Relaxed structures from a DFT study of these cases:
- interstitial Br in TiSi2 (Fddd); Br takes a site of Si and pushes that atom out
- a neutral Si vacancy in TiSi2 (Fddd)
- Br trapped at a vacancy of Si in TiSi2 (Fddd)
- a neutral Ti vacancy in TiSi2 (Fddd)
- Br trapped at a vacancy of Ti in TiSi2 (Fddd)
- Br migration by the interstitial mechanism in TiSi2 (Fddd); at rest Br takes a site of Si and pushes that atom out

They can include metastable forms, forms that only their symmetry keeps from distorting, and reference structures, such as a clean host or a free molecule. Many lattices were held, and may come from another functional. Learned potentials proposed many of the starting structures, and made any amorphous part.

A supercell (1 Br, 64 Si and 32 Ti atoms), relaxed in r2SCAN:
97
Lattice="0 8.2339 8.5237 0 -8.2339 8.5237 9.5627 -8.2339 0" pbc="T T T"
Si 0.985 0.629 1.931
Si 3.515 -3.557 2.015
Si 8.315 -8.995 2.15
Ti 8.358 -6.18 2.125
Si 5.986 -4.861 2.127
Ti 1.19 -2.063 2.192
Si 3.334 -1.805 3.632
Si 9.317 -11.28 4.126
Si 7.135 -9.588 4.267
Ti 9.521 -8.164 4.259
Si 7.148 -6.905 4.252
Si 4.787 -5.524 4.252
Si 9.478 -5.361 4.263
Ti 2.39 -4.175 4.262
Ti 7.202 -4.148 4.266
Br 2.389 1.218 4.262
Si 5.026 -3.046 4.397
Si 1.446 -1.806 4.892
Ti 3.59 -2.063 6.331
Si 8.357 -13.095 6.396
Ti 8.388 -10.295 6.377
Si 5.989 -8.941 6.385
Si 3.598 -7.524 6.384
Si 8.308 -7.459 6.389
Ti 1.209 -6.19 6.381
Ti 5.98 -6.18 6.4
Si 3.62 -4.871 6.404
Si 8.364 -4.833 6.415
Ti 8.384 -2.052 6.403
Si 6.029 -0.761 6.373
Ti 1.188 2.109 6.374
Si 1.208 4.855 6.387
Si 1.266 -3.557 6.508
Si 6.058 -3.424 6.477
Si 0.976 -0.458 6.648
Si 3.796 0.628 6.592
Si 9.498 -15.07 8.447
Si 7.172 -13.671 8.524
Ti 4.799 -12.346 8.515
Ti 9.544 -12.346 8.532
Si 7.172 -11.014 8.524
Si 4.832 -9.634 8.464
Ti 2.373 -8.211 8.476
Ti 7.171 -8.221 8.523
Si 4.779 -6.866 8.52
Si 2.381 -5.445 8.528
Si 7.171 -5.443 8.524
Ti 4.773 -4.112 8.535
Si 2.407 -2.734 8.53
Si 7.171 -2.733 8.523
Si 4.772 -1.335 8.502
Ti 7.172 -0.004 8.523
Si 0.001 1.367 8.527
Si 2.4 2.789 8.519
Ti 0.007 4.121 8.512
Si 2.373 5.499 8.518
Si 0.008 6.899 8.545
Si 9.512 -9.634 8.583
Ti 2.408 0.023 8.571
Si 4.845 1.397 8.6
Si 3.805 -8.691 10.399
Ti 8.363 -6.179 10.647
Si 1.176 -4.817 10.631
Si 5.979 -4.833 10.631
Si 8.285 -3.424 10.569
Ti 5.959 -2.051 10.644
Si 1.161 3.364 10.643
Si 8.366 -11.611 10.661
Ti 5.956 -10.294 10.67
Si 8.355 -8.941 10.662
Si 6.035 -7.459 10.658
Ti 3.591 -6.126 10.673
Si 3.573 -3.378 10.66
Ti 1.195 -2.052 10.661
Si 3.586 -0.73 10.664
Si 1.183 0.71 10.663
Si 5.98 0.695 10.665
Ti 3.572 2.045 10.666
Si 7.208 -9.587 12.78
Ti 4.822 -8.163 12.788
Si 7.196 -6.905 12.795
Si 9.556 -5.525 12.795
Si 4.865 -5.362 12.784
Ti 2.391 -4.168 12.786
Ti 7.141 -4.148 12.78
Si 0.014 -2.77 12.788
Si 4.766 -2.77 12.783
Si 2.391 -1.343 12.785
Ti 0.001 -0.015 12.785
Ti 4.78 -0.014 12.786
Si 2.391 1.296 12.785
Si 8.364 -7.539 14.905
Ti 5.985 -6.181 14.922
Si 3.605 -4.817 14.94
Si 5.978 -3.378 14.91
Ti 3.586 -2.052 14.91
Si 1.195 -0.73 14.907

A supercell (1 Br, 63 Si and 32 Ti atoms), relaxed in r2SCAN:
96
Lattice="0 8.2339 8.5237 0 -8.2339 8.5237 9.5627 -8.2339 0" pbc="T T T"
Si 8.375 -8.968 2.137
Ti 8.368 -6.181 2.147
Si 5.984 -4.827 2.142
Si 3.589 -3.406 2.127
Ti 1.198 -2.068 2.127
Si 1.219 0.693 2.106
Si 7.177 -9.587 4.268
Si 7.064 -6.987 4.251
Si 4.778 -5.459 4.259
Ti 2.393 -4.114 4.259
Ti 7.2 -4.129 4.275
Si 0.001 -2.772 4.262
Si 4.768 -2.767 4.251
Si 2.387 -1.353 4.256
Ti 0 0.044 4.262
Ti 4.788 -0.008 4.267
Si 2.499 1.248 4.273
Br 0 2.821 4.262
Si 8.363 -13.069 6.39
Ti 8.366 -10.302 6.397
Si 5.974 -8.959 6.396
Si 3.587 -7.514 6.383
Si 8.345 -7.541 6.418
Ti 1.19 -6.182 6.378
Ti 5.975 -6.169 6.4
Si 3.599 -4.82 6.374
Si 1.195 -3.403 6.391
Si 5.941 -3.357 6.378
Ti 3.586 -2.059 6.391
Ti 8.365 -2.061 6.395
Si 1.189 -0.734 6.387
Si 5.981 -0.713 6.404
Si 3.612 0.706 6.414
Ti 1.196 2.053 6.377
Si 1.207 4.893 6.413
Si 8.172 -4.744 6.597
Si 2.45 -5.513 8.445
Si 7.177 -13.696 8.531
Ti 9.555 -12.35 8.508
Si 7.16 -11.012 8.521
Si 4.782 -9.581 8.524
Si 9.56 -9.571 8.522
Ti 2.396 -8.24 8.515
Ti 7.168 -8.24 8.532
Si 0.006 -6.893 8.524
Si 4.782 -6.913 8.524
Si 9.558 -6.892 8.524
Ti 4.782 -4.114 8.523
Si 2.393 -2.774 8.522
Si 7.17 -2.775 8.526
Si 4.782 -1.335 8.524
Ti 2.385 -0.002 8.514
Ti 7.179 -0.002 8.533
Si 4.782 1.348 8.524
Si 2.387 2.772 8.517
Ti 0.009 4.118 8.539
Ti 4.782 4.109 8.524
Si 2.404 5.456 8.526
Si 0.004 6.896 8.525
Si 7.114 -5.514 8.602
Si 1.392 -4.745 10.451
Si 8.357 -11.575 10.634
Ti 3.589 -6.169 10.647
Si 3.583 -0.713 10.643
Si 1.201 0.714 10.647
Si 5.952 0.706 10.633
Ti 3.59 2.064 10.648
Ti 5.98 -10.29 10.658
Si 3.59 -8.959 10.652
Si 8.37 -8.952 10.662
Si 5.977 -7.515 10.664
Ti 8.373 -6.182 10.67
Si 5.965 -4.82 10.673
Si 3.624 -3.357 10.669
Si 8.369 -3.403 10.657
Ti 1.199 -2.061 10.653
Ti 5.978 -2.059 10.657
Si 1.201 3.398 10.657
Si 7.162 -9.556 12.793
Si 7.171 -6.889 12.795
Si 4.786 -5.459 12.789
Ti 2.363 -4.129 12.772
Ti 7.171 -4.113 12.788
Si 4.796 -2.766 12.797
Si 0.001 -2.607 12.786
Si 2.402 -1.322 12.779
Ti 0.001 0.041 12.786
Ti 4.776 -0.008 12.78
Si 2.393 1.345 12.776
Si 0.001 2.788 12.786
Si 8.363 -7.519 14.924
Ti 5.974 -6.17 14.924
Si 3.58 -4.827 14.905
Si 5.976 -3.406 14.921
Ti 3.584 -2.056 14.914
Si 1.194 -0.718 14.909

A supercell (1 Br, 64 Si and 31 Ti atoms), relaxed in r2SCAN:
96
Lattice="0 8.2339 8.5237 0 -8.2339 8.5237 9.5627 -8.2339 0" pbc="T T T"
Ti 8.366 -6.139 2.113
Si 5.975 -4.84 2.117
Si 3.589 -3.392 2.117
Ti 1.197 -2.092 2.113
Si 8.43 -8.877 2.22
Si 1.134 0.646 2.22
Si 9.54 -11.194 4.201
Si 7.076 -9.701 4.247
Si 7.002 -6.781 4.152
Si 4.76 -5.429 4.236
Ti 2.394 -4.148 4.237
Ti 7.17 -4.083 4.237
Si 4.804 -2.803 4.236
Si 2.562 -1.451 4.152
Si 2.488 1.47 4.248
Si 0.023 2.962 4.201
Ti 4.79 -8.234 4.264
Ti 4.774 0.003 4.264
Br 0.002 0.001 5.198
Si 8.362 -13.1 6.396
Ti 8.39 -10.331 6.395
Si 6.013 -8.933 6.403
Si 3.576 -7.529 6.393
Ti 1.197 -6.199 6.392
Ti 5.957 -6.152 6.367
Si 3.583 -4.855 6.378
Si 8.385 -4.728 6.353
Si 1.178 -3.503 6.353
Si 5.981 -3.376 6.378
Ti 3.607 -2.079 6.367
Ti 8.367 -2.032 6.392
Si 5.988 -0.703 6.393
Si 3.551 0.702 6.403
Ti 1.174 2.099 6.395
Si 1.201 4.868 6.396
Si 8.184 -7.083 6.714
Si 1.38 -1.149 6.714
Si 7.167 -13.704 8.516
Si 7.173 -11.031 8.517
Si 4.792 -9.586 8.516
Ti 2.385 -8.226 8.532
Si 0.018 -6.911 8.543
Si 4.784 -6.914 8.513
Si 2.389 -5.48 8.513
Si 7.155 -5.407 8.543
Ti 0 -4.135 8.528
Ti 4.782 -4.116 8.509
Si 2.409 -2.825 8.543
Si 7.175 -2.752 8.513
Si 4.78 -1.318 8.513
Si 9.546 -1.32 8.543
Ti 7.179 -0.005 8.532
Si 4.772 1.355 8.516
Si 2.391 2.8 8.517
Ti 0.001 4.138 8.528
Si 2.396 5.472 8.516
Si 9.486 -9.566 8.608
Ti 7.16 -8.251 8.586
Ti 2.404 0.02 8.586
Si 0.078 1.335 8.608
Si 8.381 -11.617 10.641
Ti 5.998 -10.293 10.642
Si 3.622 -8.914 10.617
Ti 3.592 -6.178 10.636
Si 1.23 -4.851 10.637
Si 8.334 -3.381 10.636
Ti 5.972 -2.053 10.636
Si 5.942 0.683 10.617
Ti 3.566 2.062 10.642
Si 1.183 3.386 10.641
Si 8.355 -8.929 10.713
Si 5.975 -7.495 10.674
Ti 8.352 -6.183 10.664
Si 5.963 -4.844 10.658
Si 3.601 -3.387 10.658
Ti 1.212 -2.048 10.664
Si 3.589 -0.736 10.674
Si 1.209 0.698 10.713
Si 7.161 -9.579 12.793
Si 7.171 -6.898 12.8
Si 9.555 -5.487 12.785
Si 4.776 -5.443 12.781
Ti 7.175 -4.154 12.781
Ti 2.389 -4.077 12.781
Si 4.788 -2.788 12.781
Si 0.009 -2.744 12.785
Si 2.393 -1.333 12.8
Ti 0.001 0.001 12.807
Si 2.403 1.348 12.793
Si 8.367 -7.518 14.93
Ti 5.964 -6.174 14.914
Si 3.58 -4.826 14.908
Si 5.984 -3.406 14.908
Ti 3.599 -2.057 14.914
Si 1.197 -0.713 14.93
Ti 4.782 -4.116 17.037

A supercell (1 Br, 64 Si and 31 Ti atoms), relaxed in r2SCAN:
96
Lattice="0 8.2339 8.5237 0 -8.2339 8.5237 9.5627 -8.2339 0" pbc="T T T"
Ti 8.397 -6.154 2.094
Si 5.963 -4.829 2.134
Si 3.572 -3.401 2.136
Br 1.205 0.739 2.133
Si 8.273 -9.027 2.175
Ti 1.171 -2.001 2.17
Si 7.111 -6.811 4.206
Ti 7.176 -4.109 4.249
Si 0.007 2.918 4.248
Si 6.99 -9.704 4.341
Ti 4.807 -8.229 4.272
Si 4.785 -5.452 4.257
Ti 2.383 -4.132 4.267
Si 0.005 -3.016 4.28
Si 4.785 -2.798 4.264
Si 2.513 -1.419 4.25
Ti 4.771 0.003 4.269
Si 9.336 -8.687 4.547
Si 2.709 1.553 4.493
Si 8.368 -13.093 6.398
Ti 8.373 -10.309 6.377
Si 5.952 -8.938 6.43
Si 3.577 -7.518 6.39
Si 8.346 -7.446 6.441
Ti 1.212 -6.188 6.377
Ti 5.994 -6.196 6.38
Si 3.608 -4.848 6.386
Si 8.361 -4.844 6.38
Si 1.215 -3.416 6.416
Si 5.98 -3.396 6.388
Ti 3.581 -2.06 6.402
Ti 8.364 -2.054 6.383
Si 1.25 -0.775 6.446
Si 5.99 -0.742 6.391
Ti 1.172 2.055 6.397
Si 1.19 4.846 6.4
Si 3.651 0.642 6.491
Si 9.409 -15.079 8.331
Si 7.138 -13.659 8.529
Ti 9.558 -12.372 8.527
Si 7.175 -11.008 8.511
Si 4.799 -9.6 8.507
Si 9.548 -9.573 8.53
Ti 2.387 -8.216 8.533
Ti 7.171 -8.235 8.533
Si 4.781 -6.897 8.528
Si 7.179 -5.46 8.516
Si 2.408 -5.397 8.492
Ti 4.788 -4.114 8.522
Ti 9.56 -4.132 8.519
Si 2.39 -2.774 8.541
Si 7.175 -2.779 8.516
Si 4.783 -1.326 8.533
Si 9.543 -1.337 8.504
Ti 7.179 0.005 8.524
Si 0.001 1.318 8.543
Si 4.792 1.364 8.54
Si 2.381 2.774 8.519
Ti 4.771 4.112 8.523
Si 2.371 5.456 8.541
Ti 2.383 -0.003 8.552
Si 8.363 -11.602 10.641
Ti 5.983 -10.302 10.646
Si 3.702 -9.02 10.623
Si 5.996 -4.833 10.63
Si 1.219 -4.666 10.639
Si 8.364 -3.381 10.648
Si 5.96 0.714 10.643
Si 8.363 -8.948 10.656
Si 5.986 -7.511 10.656
Ti 3.562 -6.189 10.652
Ti 8.361 -6.18 10.657
Si 3.602 -3.371 10.654
Ti 5.981 -2.056 10.662
Ti 1.204 -2.011 10.661
Si 3.585 -0.716 10.676
Si 1.2 0.728 10.668
Ti 3.578 2.071 10.652
Si 1.185 3.388 10.651
Si 7.172 -9.583 12.773
Si 7.159 -6.89 12.773
Si 9.561 -5.512 12.786
Si 4.843 -5.398 12.752
Ti 2.389 -4.103 12.78
Ti 7.174 -4.139 12.787
Si 0.003 -2.787 12.777
Si 4.755 -2.8 12.795
Si 2.397 -1.343 12.8
Ti 0.007 -0.017 12.775
Si 2.401 1.342 12.78
Si 8.314 -7.568 14.846
Ti 5.977 -6.171 14.915
Si 3.575 -4.836 14.917
Si 5.971 -3.4 14.917
Ti 3.576 -2.07 14.93
Si 1.195 -0.72 14.915
